Relaxed point defects in GeSi2Zn6Se12 (I-42m)

Each is one defect in a periodic cell, named by the atoms that it adds and removes. Nearby atoms may have rearranged, and its site needn't be the most stable one. Unless it was free, the lattice is the bulk crystal's, which may come from another functional.

One Se vacancy (Ge4Se47Si8Zn24), relaxed in r2SCAN:
83
Lattice="0 -11.4299 0 11.4299 0 0 8.5724 -8.5724 15.5448" pbc="T T T"
Ge 0.286 -11.143 0.278
Se 10.051 -1.378 1.134
Se 7.153 -10.024 1.233
Se 4.295 -7.136 1.2
Se 9.945 -7.138 1.179
Se 1.405 -4.278 1.232
Se 7.154 -4.276 1.198
Se 4.293 -1.484 1.178
Zn 8.612 -11.524 2.555
Zn 5.757 -8.538 2.569
Zn 2.891 -5.674 2.568
Zn 8.551 -5.687 2.623
Zn 5.744 -2.879 2.623
Zn 11.335 -2.818 2.555
Zn 3.193 -11.712 2.899
Zn 11.146 -8.237 2.902
Se 7.18 -12.895 4.031
Se 12.877 -12.907 4.03
Se 9.951 -9.982 4.033
Se 4.269 -9.909 4.009
Se 7.181 -7.181 4.035
Se 12.952 -7.162 4.009
Se 9.965 -4.25 4.031
Se 4.248 -4.249 4.034
Si 8.55 -8.59 5.212
Si 14.263 -8.598 5.223
Si 8.562 -2.868 5.192
Si 14.27 -2.879 5.208
Se 4.23 -12.913 6.363
Se 9.952 -12.907 6.357
Se 7.166 -9.981 6.366
Se 12.877 -9.984 6.366
Se 4.229 -7.202 6.359
Se 9.945 -7.202 6.368
Se 7.176 -4.253 6.364
Se 12.878 -4.263 6.36
Zn 5.714 -14.295 7.776
Zn 11.416 -14.294 7.773
Zn 8.569 -11.444 7.776
Zn 14.283 -11.444 7.787
Zn 5.707 -8.582 7.779
Zn 11.417 -8.581 7.79
Zn 8.561 -5.716 7.779
Zn 14.276 -5.722 7.775
Se 10.036 -15.764 9.169
Se 15.744 -15.763 9.162
Se 7.096 -12.823 9.17
Se 12.81 -12.834 9.169
Se 10.033 -10.058 9.173
Se 15.75 -10.049 9.171
Se 7.088 -7.108 9.167
Se 12.813 -7.109 9.169
Si 11.417 -5.728 10.35
Si 17.129 -5.72 10.346
Si 5.718 -11.428 10.352
Si 11.425 -11.445 10.351
Se 7.113 -15.753 11.467
Se 12.815 -15.76 11.501
Se 10.025 -12.818 11.516
Se 15.75 -12.825 11.5
Se 7.105 -10.04 11.507
Se 12.822 -10.031 11.47
Se 10.037 -7.109 11.511
Se 15.756 -7.12 11.513
Zn 8.507 -17.188 12.922
Zn 14.27 -17.166 12.906
Zn 11.409 -14.306 12.907
Zn 17.159 -14.302 12.882
Zn 14.274 -11.416 12.884
Zn 11.386 -8.636 12.925
Zn 8.612 -11.356 12.957
Zn 17.218 -8.531 12.956
Se 12.818 -18.58 14.318
Se 9.994 -15.759 14.318
Se 15.722 -15.729 14.289
Se 12.846 -12.853 14.29
Se 18.58 -12.865 14.284
Se 15.711 -9.993 14.284
Se 18.611 -18.582 14.354
Se 9.992 -9.963 14.355
Ge 8.585 -14.282 15.51
Ge 14.296 -14.279 15.495
Ge 14.294 -8.559 15.51
